Relaxed point defects in SnHfO4 (P21212)

Each is one defect in a periodic cell, named by the atoms that it adds and removes. Nearby atoms may have rearranged, and its site needn't be the most stable one. Unless it was free, the lattice is the bulk crystal's, which may come from another functional.

One O vacancy (Hf16O63Sn16), relaxed in r2SCAN:
95
Lattice="0 9.7146 -5.7248 0 19.4292 0 10.4018 -9.7146 11.4496" pbc="T T T"
O 1.705 8.394 -3.727
O 1.653 13.139 -3.7
O 1.702 18.067 -3.712
O 1.7 22.951 -3.724
Hf 0 7.302 -3.262
Hf 0 21.86 -3.258
Hf 2.594 14.541 -2.493
Hf 2.596 19.414 -2.479
Hf 2.597 24.297 -2.486
Hf 2.61 9.686 -2.438
O 0.881 10.764 -2.097
O 0.932 20.523 -2.091
O 0.897 5.94 -2.022
O 0.894 15.618 -2.021
O 1.654 13.411 -0.868
O 1.725 18.28 -0.873
O 3.523 20.549 -0.861
O 1.682 3.72 -0.847
O 3.483 5.972 -0.829
O 1.684 8.582 -0.836
O 3.508 10.841 -0.84
O 3.489 15.663 -0.847
Sn 0.004 4.862 -0.42
Sn 0 14.596 -0.395
Sn 0.135 19.609 -0.229
Sn 2.55 2.376 0.405
Sn 2.583 7.273 0.434
Sn 2.603 12.147 0.424
Sn 2.612 17.003 0.406
O 4.233 3.533 0.842
O 4.287 8.404 0.83
O 0.897 11.034 0.799
O 4.3 13.272 0.834
O 4.314 18.121 0.823
O 0.907 6.138 0.864
O 0.924 15.877 0.852
O 3.452 1.315 2.008
O 6.877 3.497 2.036
O 3.493 6.188 2.023
O 6.899 8.361 2.03
O 3.506 11.065 2.011
O 6.925 13.222 2.04
O 3.497 15.938 2.019
O 6.928 18.083 2.048
Hf 5.182 2.395 2.461
Hf 5.197 7.272 2.458
Hf 5.199 12.142 2.474
Hf 5.212 17.022 2.458
Hf 7.806 9.705 3.248
Hf 7.801 4.847 3.255
Hf 7.744 14.621 3.277
Hf 7.866 19.429 3.309
O 4.313 -1.09 3.712
O 6.093 1.066 3.697
O 4.295 3.76 3.694
O 6.096 5.932 3.703
O 4.331 8.631 3.69
O 6.114 10.794 3.696
O 4.299 13.501 3.696
O 6.06 15.665 3.72
O 6.903 -1.12 4.905
O 8.711 1.16 4.892
O 6.901 3.74 4.902
O 8.702 5.968 4.913
O 6.927 8.601 4.904
O 8.728 10.877 4.865
O 6.871 13.457 4.906
O 8.707 15.715 4.894
Sn 5.21 0.001 5.304
Sn 5.203 4.858 5.292
Sn 5.214 9.706 5.281
Sn 5.166 14.56 5.324
Sn 7.817 -2.412 6.164
Sn 7.805 2.434 6.158
Sn 7.818 7.29 6.174
Sn 7.793 12.147 6.158
O 6.089 11.027 6.543
O 6.11 -3.56 6.561
O 9.502 -1.3 6.585
O 6.116 1.303 6.572
O 9.563 3.486 6.565
O 6.118 6.155 6.57
O 9.511 8.412 6.582
O 9.477 13.292 6.573
O 8.695 11.069 7.74
O 8.702 -3.508 7.763
O 8.728 1.35 7.755
O 8.708 6.209 7.776
Hf 10.323 2.507 8.329
Hf 10.399 7.319 8.26
O 9.506 -5.933 9.433
O 9.5 -1.087 9.448
O 9.444 3.802 9.487
O 9.551 8.669 9.478
Sn 10.393 -0.004 11.024
